Relaxed point defects in InTeBi (Pbam)

Each is one defect in a periodic cell, named by the atoms that it adds and removes. Nearby atoms may have rearranged, and its site needn't be the most stable one. Unless it was free, the lattice is the bulk crystal's, which may come from another functional.

One Bi vacancy (Bi23In24Te24, charge +1), relaxed in r2SCAN+rVV10:
71
Lattice="0 10.8934 0 0 0 13.1674 17.4941 0 0" pbc="T T T"
In 13.126 3.38 0.026
Te 15.738 4.569 0.046
Bi 10.547 4.813 0.031
Bi 15.672 10.214 0.048
Te 1.929 6.324 0.07
In 13.116 8.789 0.053
Te 10.505 9.981 0.064
In 4.536 7.512 0.328
Bi 7.366 7.272 1.292
In 6.535 9.954 2.123
In 10.806 1.003 2.18
Te 13.595 1.551 2.217
Bi 0.371 2.122 2.22
Bi 9.054 3.301 2.215
Te 4.864 3.829 2.177
In 2.088 4.446 2.235
Te 12.604 6.982 2.241
Bi 17.139 8.685 2.234
In 15.391 6.378 2.251
Te 3.692 9.515 2.273
Bi 6.69 6.129 4.098
Te 7.01 0.823 4.329
Te 10.488 10.009 4.34
In 4.409 2.049 4.392
In 13.115 3.311 4.441
Te 15.694 4.543 4.447
Bi 10.552 4.755 4.429
Te 1.7 6.286 4.421
In 4.206 7.657 4.405
In 13.11 8.817 4.413
Bi 15.669 10.235 4.42
Bi 1.829 0.662 4.471
Bi 8.432 7.637 6.18
In 10.712 0.977 6.478
Te 13.52 1.447 6.632
Bi 9.023 3.308 6.644
Te 4.923 3.914 6.551
In 2.124 4.488 6.617
In 15.401 6.405 6.613
Te 12.612 7.008 6.605
Bi 17.141 8.718 6.616
In 6.695 9.922 6.554
Bi 0.373 2.193 6.676
Te 3.914 9.373 6.678
Bi 7.145 6.246 8.597
Te 7.013 0.877 8.738
In 4.444 2.152 8.802
In 13.162 3.307 8.809
Te 15.73 4.577 8.801
Bi 10.615 4.744 8.815
Te 1.855 6.339 8.803
In 4.479 7.483 8.803
In 13.141 8.747 8.831
Bi 15.674 10.226 8.835
Bi 1.894 0.698 8.852
Te 10.482 9.965 8.861
Bi 8.83 7.926 10.504
Te 13.588 1.518 11.023
Bi 0.378 2.258 10.991
Bi 9.088 3.28 10.995
Te 4.956 3.984 10.98
In 2.167 4.528 11.004
In 15.46 6.391 11.015
Te 12.667 6.959 11.026
Bi 17.18 8.72 11.015
In 6.807 9.978 10.967
In 10.803 0.952 11.085
Te 4.118 9.157 11.123
Bi 1.839 0.666 13.126
In 4.394 2.098 13.089
Te 7.006 0.914 13.157

One Bi vacancy (Bi23In24Te24, charge -1), relaxed in r2SCAN+rVV10:
71
Lattice="0 10.8934 0 0 0 13.1674 17.4941 0 0" pbc="T T T"
Bi 10.535 4.829 0.024
Te 1.759 6.269 0.009
In 4.36 7.513 0.021
Te 10.521 10.017 0.006
Bi 15.67 10.262 0.005
In 4.497 1.983 0.052
Te 7.021 0.581 0.187
Bi 6.91 6.163 0.166
In 10.814 0.987 2.168
Te 13.595 1.602 2.194
Bi 0.384 2.121 2.169
Bi 9.056 3.283 2.182
Te 4.903 3.835 2.221
In 2.122 4.429 2.181
In 15.42 6.424 2.191
Te 12.631 7.018 2.185
Bi 17.146 8.743 2.2
Te 3.725 9.391 2.167
In 6.588 9.664 2.443
Bi 7.116 6.957 3.577
In 4.324 7.543 4.337
Bi 1.844 0.609 4.381
Te 6.98 0.854 4.419
In 4.387 2.055 4.422
In 13.089 3.412 4.391
Te 15.708 4.598 4.389
Bi 10.503 4.809 4.396
Te 1.779 6.235 4.401
In 13.094 8.825 4.385
Te 10.509 10.05 4.357
Bi 15.645 10.259 4.395
Bi 8.393 7.629 6.414
In 10.787 0.961 6.581
Te 13.563 1.585 6.583
Bi 0.353 2.127 6.582
Bi 9.049 3.276 6.591
Te 4.895 3.86 6.601
In 2.112 4.418 6.61
In 15.403 6.433 6.583
Te 12.618 7.014 6.578
Bi 17.138 8.747 6.583
Te 3.916 9.338 6.568
In 6.715 9.942 6.635
Bi 6.93 6.088 8.636
In 4.382 7.504 8.747
Bi 1.837 0.617 8.771
In 13.111 3.404 8.783
Te 15.719 4.602 8.772
Bi 10.522 4.794 8.797
Te 1.802 6.258 8.798
In 13.083 8.843 8.768
Te 10.472 10.02 8.771
Bi 15.65 10.264 8.783
Te 6.984 0.822 8.867
In 4.395 2.074 8.855
In 10.794 0.966 10.969
Te 13.584 1.588 10.978
Bi 0.394 2.184 10.955
Bi 9.054 3.289 11.015
Te 5.002 3.858 11.047
In 2.197 4.44 11.004
In 15.426 6.435 10.967
Te 12.641 7.021 10.966
Bi 8.369 7.461 10.999
Bi 17.153 8.753 10.962
Te 3.91 9.294 10.961
In 6.717 9.812 11.016
Bi 1.881 0.637 13.118
In 13.105 3.414 13.166
Te 15.717 4.601 13.159
In 13.115 8.834 13.162

One Bi vacancy (Bi23In24Te24, charge -3), loosely relaxed in r2SCAN+rVV10:
71
Lattice="0 10.8934 0 0 0 13.1674 17.4941 0 0" pbc="T T T"
Te 7.035 0.834 0.024
In 13.012 3.443 0.007
Te 15.663 4.586 0.01
Bi 10.394 4.795 0.01
Te 1.744 6.309 0.019
In 4.376 7.536 0.044
In 13.105 8.861 0.004
Te 10.477 9.993 0.021
Bi 15.69 10.264 0.019
Bi 7.013 6.362 0.2
In 7.329 9.038 2.149
In 10.723 0.959 2.191
Te 13.513 1.607 2.189
Bi 0.43 2.096 2.183
Bi 8.941 3.235 2.191
Te 4.905 3.916 2.214
In 2.114 4.454 2.19
In 15.425 6.438 2.201
Te 12.636 7.026 2.197
Bi 17.185 8.745 2.209
Te 4.129 9.397 2.189
Bi 7.033 6.467 4.082
Te 6.999 0.732 4.295
Bi 1.973 0.614 4.355
In 4.539 2.066 4.405
In 13.016 3.444 4.38
Te 15.669 4.592 4.389
Bi 10.385 4.786 4.387
Te 1.749 6.301 4.373
In 4.376 7.543 4.362
In 13.1 8.846 4.397
Te 10.483 9.994 4.364
Bi 15.671 10.267 4.395
Bi 0.405 2.106 6.535
In 6.721 9.963 6.544
In 10.767 0.947 6.555
Te 13.543 1.595 6.565
Bi 8.966 3.211 6.561
Te 4.894 3.946 6.584
In 2.099 4.455 6.551
In 15.392 6.422 6.592
Te 12.608 7.015 6.583
Bi 8.361 7.584 6.567
Bi 17.139 8.74 6.59
Te 3.921 9.333 6.59
Bi 1.888 0.659 8.77
Te 6.958 0.867 8.791
In 4.411 2.185 8.809
In 13.043 3.397 8.781
Te 15.678 4.58 8.784
Bi 10.451 4.757 8.761
Bi 6.9 6.093 8.767
Te 1.738 6.284 8.764
In 4.346 7.505 8.772
In 13.084 8.835 8.778
Te 10.484 10.031 8.767
Bi 15.653 10.263 8.788
In 10.743 0.95 10.991
Te 13.529 1.596 10.997
Bi 0.395 2.125 10.995
Bi 8.956 3.228 10.99
Te 4.877 4.012 11.002
In 2.082 4.478 10.99
In 15.407 6.425 10.98
Te 12.625 7.025 10.985
Bi 8.36 7.606 10.98
Bi 17.153 8.741 10.969
Te 3.907 9.315 10.97
In 6.696 9.966 11.026
Bi 1.972 0.636 13.152
In 4.532 2.106 13.166

One Bi vacancy (Bi23In24Te24, charge -2, atomic moments summing to 0.6 μB), loosely relaxed in r2SCAN+rVV10:
71
Lattice="0 10.8934 0 0 0 13.1674 17.4941 0 0" pbc="T T T"
In 4.532 2.035 0.025
In 13.044 3.435 0.01
Te 15.681 4.593 0.005
Bi 10.438 4.804 0.015
In 13.106 8.84 0.001
Te 10.498 10.007 0.021
Bi 15.672 10.263 0.011
Te 7.027 0.686 0.114
Bi 7.028 6.511 0.246
In 10.771 0.975 2.192
Te 13.554 1.61 2.197
Bi 0.424 2.115 2.183
Bi 8.979 3.246 2.184
Te 4.928 3.896 2.196
In 2.14 4.444 2.187
In 15.42 6.435 2.199
Te 12.63 7.019 2.194
Bi 17.168 8.747 2.199
In 6.994 9.102 2.151
Te 3.957 9.355 2.181
Bi 7.053 6.598 4.092
Te 7.01 0.712 4.285
Bi 1.947 0.625 4.362
In 4.529 2.044 4.373
In 13.041 3.438 4.387
Te 15.681 4.6 4.393
Bi 10.422 4.797 4.383
Te 1.75 6.274 4.383
In 4.331 7.551 4.385
In 13.101 8.834 4.391
Te 10.496 10.005 4.358
Bi 15.663 10.261 4.395
Bi 0.401 2.125 6.545
Te 4.919 3.926 6.549
In 10.778 0.953 6.55
Te 13.552 1.593 6.571
Bi 8.986 3.221 6.551
In 2.125 4.441 6.56
In 15.392 6.426 6.595
Te 12.607 7.016 6.585
Bi 8.376 7.623 6.61
Bi 17.135 8.741 6.592
Te 3.909 9.354 6.599
In 6.706 9.975 6.564
Bi 1.895 0.664 8.762
Te 6.985 0.885 8.797
In 4.428 2.167 8.787
In 13.063 3.398 8.78
Te 15.687 4.585 8.783
Bi 10.459 4.751 8.767
Bi 6.883 6.078 8.765
Te 1.763 6.259 8.775
In 4.345 7.514 8.768
In 13.082 8.836 8.778
Te 10.49 10.05 8.775
Bi 15.644 10.266 8.785
Te 3.904 9.339 10.949
In 10.765 0.963 11.001
Te 13.545 1.596 10.989
Bi 0.397 2.132 10.982
Bi 8.986 3.246 11
Te 4.919 3.934 11.018
In 2.124 4.444 10.985
In 15.404 6.426 10.977
Te 12.619 7.02 10.975
Bi 8.374 7.6 10.954
Bi 17.142 8.745 10.965
In 6.703 9.947 10.997
Bi 1.939 0.63 13.151
Te 1.74 6.275 13.164
In 4.331 7.524 13.156

One In vacancy (Bi24In23Te24, charge -1), relaxed in r2SCAN+rVV10:
71
Lattice="0 10.8934 0 0 0 13.1674 17.4941 0 0" pbc="T T T"
Te 6.975 0.864 0.001
In 13.287 3.519 0.005
Bi 10.364 4.575 0.017
Te 15.875 4.699 0.001
Te 1.581 6.306 0.007
Bi 15.686 10.255 0.006
Te 4.839 3.952 2.148
In 2.023 4.502 2.131
Te 3.821 9.252 2.079
In 6.509 9.886 2.125
In 10.815 0.919 2.196
Te 13.566 1.64 2.19
Bi 0.398 2.099 2.221
In 15.446 6.47 2.228
Te 12.642 6.98 2.178
Bi 17.179 8.772 2.217
Bi 8.996 3.148 2.301
Bi 8.493 7.782 2.332
In 4.444 2.116 4.336
Bi 6.87 6.151 4.327
In 4.3 7.599 4.293
Bi 1.955 0.59 4.357
Te 6.982 0.799 4.37
In 13.122 3.444 4.413
Te 15.739 4.614 4.39
Bi 10.514 4.796 4.388
Te 1.757 6.262 4.404
In 13.12 8.792 4.383
Te 10.54 10.025 4.41
Bi 15.632 10.292 4.377
In 10.841 1.011 6.56
Te 13.617 1.606 6.587
Bi 0.405 2.071 6.57
Bi 9.046 3.275 6.574
Te 4.884 3.891 6.581
In 2.074 4.416 6.585
In 15.445 6.442 6.589
Te 12.646 6.986 6.587
Bi 8.351 7.571 6.585
Bi 17.134 8.798 6.584
Te 3.875 9.314 6.583
In 6.645 9.908 6.597
Te 10.545 10.046 8.722
Bi 1.941 0.595 8.787
Te 6.988 0.809 8.821
In 4.438 2.112 8.816
In 13.113 3.423 8.772
Te 15.723 4.6 8.777
Bi 10.512 4.78 8.79
Bi 6.85 6.125 8.793
Te 1.744 6.261 8.765
In 13.125 8.805 8.781
Bi 15.658 10.278 8.817
In 4.293 7.587 8.862
Bi 8.498 7.764 10.792
Bi 0.387 2.106 10.938
Bi 8.991 3.157 10.873
In 15.434 6.46 10.937
In 10.807 0.928 10.952
Te 13.559 1.631 10.999
Te 4.824 3.962 11.005
In 2.012 4.506 11.039
Te 12.632 6.984 10.978
Bi 17.185 8.749 10.974
In 6.517 9.873 11.048
Te 3.827 9.233 11.082
Bi 7.619 6.096 13.14
Bi 1.876 0.624 13.152
In 4.393 2.102 13.156
In 13.135 8.807 13.163
Te 10.529 10.008 13.154

One In vacancy (Bi24In23Te24, charge -3), relaxed in r2SCAN+rVV10:
71
Lattice="0 10.8934 0 0 0 13.1674 17.4941 0 0" pbc="T T T"
Te 7.007 0.844 0.01
In 4.424 2.071 0.001
In 12.89 3.642 0.001
Te 15.776 4.512 -0.001
Bi 9.831 4.903 0.006
Te 1.98 6.447 0.015
Bi 15.709 10.231 0.004
In 2.051 4.556 2.066
In 15.464 6.373 2.123
Te 3.853 9.32 2.122
In 10.888 1 2.156
Te 13.65 1.559 2.176
Bi 0.412 2.155 2.202
Te 4.862 3.898 2.184
Te 12.668 6.991 2.168
Bi 17.191 8.691 2.181
In 6.57 9.88 2.174
Bi 8.948 3.154 2.316
Bi 8.445 7.692 2.253
Bi 10.584 4.765 4.345
Bi 6.872 6.139 4.346
In 4.313 7.598 4.287
Bi 1.921 0.613 4.354
Te 6.995 0.802 4.419
In 4.436 2.082 4.361
In 13.162 3.345 4.35
Te 15.738 4.613 4.384
Te 1.772 6.259 4.394
In 13.143 8.816 4.359
Te 10.555 10.054 4.369
Bi 15.7 10.235 4.374
In 10.867 0.979 6.568
Te 13.642 1.58 6.585
Bi 0.373 2.106 6.564
Bi 9.119 3.285 6.561
Te 4.869 3.886 6.581
In 2.07 4.431 6.59
In 15.444 6.433 6.587
Te 12.653 7.013 6.579
Bi 8.372 7.563 6.589
Bi 17.187 8.731 6.586
Te 3.878 9.302 6.582
In 6.652 9.879 6.6
Bi 1.897 0.627 8.785
Te 6.998 0.831 8.764
In 4.425 2.082 8.803
In 13.149 3.352 8.816
Te 15.735 4.597 8.775
Bi 10.561 4.755 8.817
Bi 6.866 6.128 8.807
Te 1.766 6.255 8.792
In 13.142 8.799 8.805
Te 10.562 10.056 8.765
Bi 15.696 10.226 8.811
In 4.307 7.595 8.874
Bi 8.948 3.154 10.845
Bi 8.442 7.699 10.902
In 10.886 1 10.984
Te 13.647 1.57 10.992
Bi 0.408 2.17 10.962
Te 4.856 3.897 10.988
In 15.469 6.364 11.039
Te 12.665 6.963 10.99
Bi 17.194 8.686 10.987
Te 3.864 9.344 11.023
In 6.58 9.899 10.997
In 2.052 4.561 11.125
Bi 1.876 0.636 13.153
Bi 6.976 6.277 13.151
In 13.141 8.815 13.155
Te 10.545 10.031 13.152

One In vacancy (Bi24In23Te24, charge -2, atomic moments summing to 0.6 μB), loosely relaxed in r2SCAN+rVV10:
71
Lattice="0 10.8934 0 0 0 13.1674 17.4941 0 0" pbc="T T T"
Te 6.995 0.858 0.009
In 13.087 3.507 0.002
Te 15.76 4.577 -0.001
Bi 10.274 4.766 0.005
Te 1.775 6.391 0.011
Bi 15.689 10.245 0.008
In 2.023 4.53 2.089
Te 3.844 9.283 2.098
In 10.845 0.957 2.182
Te 13.604 1.602 2.191
Bi 0.402 2.119 2.212
Te 4.836 3.925 2.17
In 15.453 6.417 2.172
Te 12.65 6.989 2.177
Bi 17.18 8.73 2.197
In 6.545 9.884 2.152
Bi 9.009 3.189 2.262
Bi 8.465 7.724 2.286
In 4.432 2.096 4.348
Bi 6.87 6.147 4.344
In 4.307 7.597 4.288
Bi 1.932 0.595 4.357
Te 6.991 0.815 4.386
In 13.133 3.41 4.386
Te 15.737 4.61 4.386
Bi 10.538 4.79 4.374
Te 1.762 6.261 4.397
In 13.128 8.802 4.377
Te 10.543 10.036 4.39
Bi 15.667 10.258 4.381
In 10.85 0.996 6.562
Te 13.624 1.598 6.582
Bi 0.39 2.088 6.57
Bi 9.075 3.278 6.571
Te 4.875 3.881 6.582
In 2.072 4.424 6.584
In 15.442 6.433 6.586
Te 12.648 6.995 6.583
Bi 8.361 7.58 6.586
Bi 17.161 8.757 6.586
Te 3.887 9.313 6.582
In 6.655 9.913 6.598
Te 10.548 10.047 8.74
Bi 1.918 0.601 8.786
Te 6.997 0.822 8.807
In 4.429 2.091 8.813
In 13.129 3.395 8.788
Te 15.73 4.6 8.778
Bi 10.536 4.777 8.794
Bi 6.86 6.135 8.796
Te 1.756 6.26 8.775
In 13.132 8.809 8.783
Bi 15.678 10.255 8.807
In 4.302 7.594 8.869
Bi 0.398 2.128 10.95
Bi 9.006 3.193 10.895
Bi 8.469 7.719 10.862
In 10.838 0.961 10.961
Te 13.599 1.594 10.988
Te 4.828 3.927 10.995
In 15.452 6.413 10.992
Te 12.65 6.985 10.974
Bi 17.184 8.722 10.982
In 6.549 9.88 11.032
In 2.02 4.537 11.087
Te 3.845 9.289 11.056
Bi 7.267 6.153 13.15
Bi 1.878 0.624 13.154
In 4.409 2.086 13.164
In 13.133 8.81 13.159
Te 10.534 10.022 13.154

One Te vacancy (Bi24In24Te23, charge +2), relaxed in r2SCAN+rVV10:
71
Lattice="0 10.8934 0 0 0 13.1674 17.4941 0 0" pbc="T T T"
In 3.864 2.29 0.007
Bi 10.663 4.806 0.001
Bi 6.89 5.999 0.002
Te 1.803 6.317 0.009
In 4.391 7.534 0.002
Bi 15.582 10.247 0.007
Bi 8.524 7.443 2.143
Te 3.933 9.428 2.132
In 10.83 0.992 2.195
Te 13.618 1.568 2.2
Bi 9.127 3.323 2.166
Te 4.902 3.806 2.183
In 2.089 4.496 2.214
In 15.44 6.431 2.184
Te 12.653 7.005 2.198
Bi 17.129 8.771 2.185
Bi 0.269 2.228 2.264
In 6.698 9.545 2.673
Bi 1.788 0.642 4.379
Te 7.021 0.867 4.386
In 4.37 2.017 4.402
In 13.174 3.385 4.39
Te 15.762 4.616 4.384
Bi 10.608 4.806 4.396
Bi 6.89 6.127 4.404
Te 1.788 6.323 4.394
In 4.325 7.593 4.387
In 13.113 8.828 4.386
Te 10.521 10.046 4.378
Bi 15.655 10.273 4.398
In 10.833 0.979 6.576
Te 13.616 1.564 6.576
Bi 0.337 2.183 6.583
Bi 9.121 3.308 6.587
Te 4.905 3.844 6.589
In 2.121 4.464 6.581
In 15.44 6.452 6.574
Te 12.649 7.008 6.574
Bi 8.424 7.608 6.593
Bi 17.156 8.772 6.583
Te 3.908 9.393 6.591
In 6.708 9.939 6.596
Bi 1.787 0.647 8.779
Te 7.006 0.875 8.809
In 4.36 2.032 8.774
In 13.188 3.37 8.772
Te 15.765 4.623 8.764
Bi 10.629 4.799 8.784
Bi 6.907 6.108 8.77
Te 1.783 6.31 8.775
In 4.33 7.558 8.776
In 13.106 8.825 8.764
Te 10.511 10.039 8.765
Bi 15.646 10.274 8.775
In 6.688 9.539 10.496
Bi 0.26 2.233 10.903
In 10.84 0.982 10.956
Te 13.628 1.56 10.965
Bi 9.135 3.315 10.989
Te 4.895 3.812 10.996
In 2.083 4.497 10.966
In 15.435 6.437 10.968
Te 12.644 7.01 10.952
Bi 8.524 7.449 11.046
Bi 17.124 8.776 10.976
Te 3.927 9.404 11.024
Bi 1.542 0.609 13.156
In 13.206 3.368 13.165
Te 15.78 4.61 13.156
In 13.031 8.814 13.162
Te 10.449 10.074 13.159

One Te vacancy (Bi24In24Te23, charge -2), relaxed in r2SCAN+rVV10:
71
Lattice="0 10.8934 0 0 0 13.1674 17.4941 0 0" pbc="T T T"
In 4.446 2.071 0.026
In 13.09 3.432 0.004
Bi 10.435 4.757 0.036
Te 1.881 6.423 0.025
In 13.127 8.824 0
Bi 15.692 10.251 0.005
Bi 1.903 0.633 0.064
Te 6.883 0.64 0.166
In 4.49 7.859 0.198
In 10.818 0.955 2.186
Te 13.599 1.571 2.194
Bi 0.382 2.237 2.172
Bi 8.997 3.201 2.211
Te 4.877 3.911 2.2
In 2.099 4.581 2.194
In 15.453 6.424 2.188
Te 12.658 6.998 2.19
Bi 8.318 7.617 2.177
Bi 17.181 8.745 2.205
In 5.994 9.435 2.212
Te 6.882 0.649 4.24
In 4.512 7.83 4.199
Bi 1.863 0.644 4.303
In 4.427 2.056 4.358
In 13.097 3.425 4.381
Te 15.749 4.608 4.389
Bi 10.462 4.788 4.364
Bi 6.988 6.038 4.397
Te 1.89 6.415 4.378
In 13.118 8.806 4.391
Te 10.528 10.008 4.378
Bi 15.67 10.247 4.401
Bi 0.404 2.146 6.536
In 2.112 4.504 6.513
In 10.834 0.958 6.562
Te 13.617 1.576 6.58
Bi 9.049 3.234 6.555
Te 4.889 3.855 6.561
In 15.439 6.415 6.585
Te 12.65 6.989 6.595
Bi 8.384 7.629 6.59
Bi 17.165 8.731 6.591
Te 3.838 9.391 6.639
In 6.628 9.94 6.587
Bi 1.883 0.662 8.768
Te 7.023 0.888 8.78
In 4.43 2.091 8.788
In 13.119 3.369 8.784
Te 15.738 4.573 8.779
Bi 10.51 4.739 8.792
Bi 6.884 6.119 8.75
Te 1.765 6.249 8.785
In 4.324 7.547 8.764
In 13.122 8.814 8.788
Te 10.536 10.03 8.763
Bi 15.673 10.255 8.788
Bi 8.406 7.611 10.929
Te 3.898 9.393 10.898
In 10.825 0.969 10.972
Te 13.614 1.572 10.983
Bi 0.413 2.135 11.026
Bi 9.016 3.226 10.989
Te 4.883 3.88 11
In 15.449 6.422 10.973
Te 12.656 6.989 10.978
Bi 17.182 8.737 10.966
In 6.679 9.938 10.976
In 2.096 4.508 11.062
Bi 6.961 6.06 13.102
Te 15.749 4.597 13.158
Te 10.524 10.012 13.155

One Te vacancy (Bi24In24Te23, charge -4), relaxed in r2SCAN+rVV10:
71
Lattice="0 10.8934 0 0 0 13.1674 17.4941 0 0" pbc="T T T"
In 4.56 2.1 0.004
In 13.068 3.429 0.04
Te 15.721 4.575 0.005
Bi 10.425 4.772 0.038
Bi 6.738 6.28 0.045
Te 1.883 6.444 0.043
In 13.148 8.791 0.01
Te 10.524 9.992 0.024
Bi 15.702 10.298 0.006
Bi 2.115 0.496 0.15
In 4.296 8.125 0.524
Bi 0.419 2.168 2.088
Bi 8.948 3.15 2.13
In 6.214 9.797 2.133
In 10.84 0.951 2.207
Te 13.604 1.582 2.207
Te 4.868 3.945 2.209
In 2.061 4.564 2.181
In 15.502 6.414 2.219
Te 12.689 6.939 2.222
Bi 8.406 7.716 2.153
Bi 17.203 8.769 2.208
In 4.418 7.639 3.762
Bi 1.895 0.651 4.29
Te 7.003 0.856 4.339
In 4.445 2.101 4.378
In 12.988 3.557 4.382
Te 15.777 4.564 4.391
Bi 10.152 4.806 4.377
Bi 7.107 6.127 4.404
Te 1.759 6.289 4.427
In 13.137 8.78 4.391
Te 10.545 10.002 4.399
Bi 15.67 10.25 4.411
Te 3.904 9.289 6.374
In 6.654 9.918 6.509
In 10.842 0.954 6.593
Te 13.597 1.597 6.593
Bi 0.406 2.038 6.584
Bi 8.947 3.141 6.592
Te 4.835 3.911 6.584
In 2.027 4.458 6.589
In 15.467 6.366 6.576
Te 12.668 6.947 6.565
Bi 8.457 7.656 6.639
Bi 17.152 8.721 6.617
Bi 1.983 0.475 8.723
Te 6.996 0.841 8.741
In 4.311 7.593 8.67
In 4.419 2.087 8.786
In 13.087 3.392 8.787
Te 15.74 4.541 8.794
Bi 10.472 4.735 8.759
Bi 6.877 6.143 8.762
Te 1.763 6.261 8.809
In 13.104 8.751 8.786
Te 10.538 10.015 8.8
Bi 15.622 10.252 8.783
Te 3.919 9.364 10.908
In 10.792 0.956 11.006
Te 13.575 1.597 11.005
Bi 8.998 3.24 10.988
Te 4.836 3.918 10.962
In 15.518 6.426 10.98
Te 12.684 6.93 10.979
Bi 8.368 7.58 10.999
Bi 17.197 8.805 10.968
In 6.69 9.927 10.951
Bi 0.525 1.825 11.067
In 1.97 4.437 11.122
Te 7.105 0.831 13.136

One Te vacancy (Bi24In24Te23, charge -1, atomic moments summing to 0.6 μB), relaxed in r2SCAN+rVV10:
71
Lattice="0 10.8934 0 0 0 13.1674 17.4941 0 0" pbc="T T T"
In 4.423 2.063 0.024
In 13.118 3.4 0.006
Bi 10.516 4.776 0.027
Te 1.864 6.421 0.038
Bi 15.676 10.247 0.004
Bi 1.869 0.646 0.066
Te 6.868 0.635 0.165
In 4.469 7.792 0.186
In 10.814 0.952 2.185
Te 13.6 1.561 2.195
Bi 0.355 2.25 2.179
Bi 9.046 3.237 2.2
Te 4.884 3.895 2.2
In 2.11 4.558 2.193
In 15.447 6.427 2.188
Te 12.653 6.997 2.191
Bi 8.355 7.626 2.184
Bi 17.17 8.75 2.204
In 6.045 9.447 2.201
Te 6.866 0.643 4.228
In 4.483 7.75 4.205
Bi 1.835 0.657 4.308
In 4.407 2.053 4.365
In 13.126 3.397 4.381
Te 15.744 4.604 4.387
Bi 10.533 4.783 4.376
Bi 6.97 6.066 4.386
Te 1.874 6.412 4.363
In 13.112 8.806 4.392
Te 10.52 10.013 4.378
Bi 15.663 10.247 4.405
Bi 0.4 2.172 6.546
In 2.125 4.518 6.525
In 10.825 0.958 6.564
Te 13.606 1.574 6.582
Bi 9.064 3.249 6.553
Te 4.898 3.864 6.557
In 15.432 6.416 6.589
Te 12.644 6.989 6.591
Bi 8.392 7.624 6.594
Bi 17.161 8.732 6.589
Te 3.858 9.366 6.589
In 6.644 9.937 6.577
Bi 1.875 0.682 8.772
Te 7.012 0.877 8.774
In 4.428 2.102 8.782
In 13.12 3.374 8.785
Te 15.735 4.572 8.777
Bi 10.52 4.751 8.791
Bi 6.885 6.119 8.758
Te 1.764 6.266 8.783
In 4.327 7.548 8.763
In 13.119 8.813 8.782
Te 10.531 10.033 8.769
Bi 15.67 10.253 8.784
Bi 8.389 7.619 10.944
Te 3.88 9.372 10.937
In 10.827 0.963 10.976
Te 13.612 1.57 10.981
Bi 0.41 2.163 11.02
Bi 9.049 3.242 10.999
Te 4.893 3.875 11.005
In 15.443 6.422 10.965
Te 12.651 6.991 10.971
Bi 17.17 8.74 10.967
In 6.66 9.943 10.974
In 2.118 4.522 11.051
Bi 6.947 6.086 13.136
Te 15.744 4.6 13.157
In 13.117 8.815 13.165
Te 10.517 10.012 13.156

One Te vacancy (Bi24In24Te23, charge -3, atomic moments summing to 0.6 μB), relaxed in r2SCAN+rVV10:
71
Lattice="0 10.8934 0 0 0 13.1674 17.4941 0 0" pbc="T T T"
Te 7.052 0.809 0.002
In 4.515 2.091 0.018
In 13.091 3.412 0.03
Bi 10.455 4.761 0.038
Bi 6.799 6.204 0.043
In 13.14 8.8 0.015
Te 10.539 10.011 0.009
Bi 15.695 10.261 0.02
Bi 2.024 0.553 0.095
Te 1.858 6.422 0.05
In 4.364 8.043 0.412
Bi 0.397 2.166 2.126
Bi 8.961 3.164 2.14
In 6.147 9.746 2.114
In 10.844 0.961 2.204
Te 13.613 1.577 2.204
Te 4.856 3.928 2.217
In 2.054 4.548 2.199
In 15.48 6.402 2.224
Te 12.672 6.96 2.207
Bi 8.347 7.722 2.172
Bi 17.19 8.743 2.216
In 4.438 7.653 3.847
Bi 1.875 0.631 4.305
Te 6.943 0.783 4.3
In 4.417 2.086 4.383
In 13.002 3.535 4.379
Te 15.771 4.563 4.394
Bi 10.195 4.808 4.378
Bi 7.11 6.098 4.423
Te 1.765 6.311 4.418
In 13.123 8.788 4.391
Te 10.535 10.008 4.391
Bi 15.668 10.24 4.411
Te 3.881 9.277 6.448
In 6.632 9.904 6.523
In 10.853 0.958 6.578
Te 13.617 1.587 6.579
Bi 0.389 2.068 6.566
Bi 8.981 3.163 6.602
Te 4.845 3.902 6.575
In 2.041 4.462 6.566
In 15.462 6.378 6.571
Te 12.666 6.962 6.578
Bi 8.453 7.659 6.648
Bi 17.16 8.72 6.604
Te 7.003 0.84 8.741
In 4.326 7.571 8.701
Bi 1.943 0.569 8.75
In 4.435 2.094 8.779
In 13.117 3.371 8.777
Te 15.747 4.559 8.792
Bi 10.507 4.732 8.767
Bi 6.892 6.136 8.771
Te 1.768 6.254 8.804
In 13.113 8.782 8.781
Te 10.54 10.028 8.789
Bi 15.648 10.246 8.785
Te 3.901 9.384 10.893
In 10.831 0.964 10.989
Te 13.613 1.588 10.997
Bi 0.495 2.011 11.047
Bi 9.028 3.233 10.985
Te 4.885 3.905 10.978
In 15.471 6.42 10.98
Te 12.666 6.964 10.981
Bi 8.368 7.59 11.003
Bi 17.182 8.757 10.971
In 6.674 9.931 10.955
In 2.077 4.49 11.09
Te 15.733 4.586 13.166
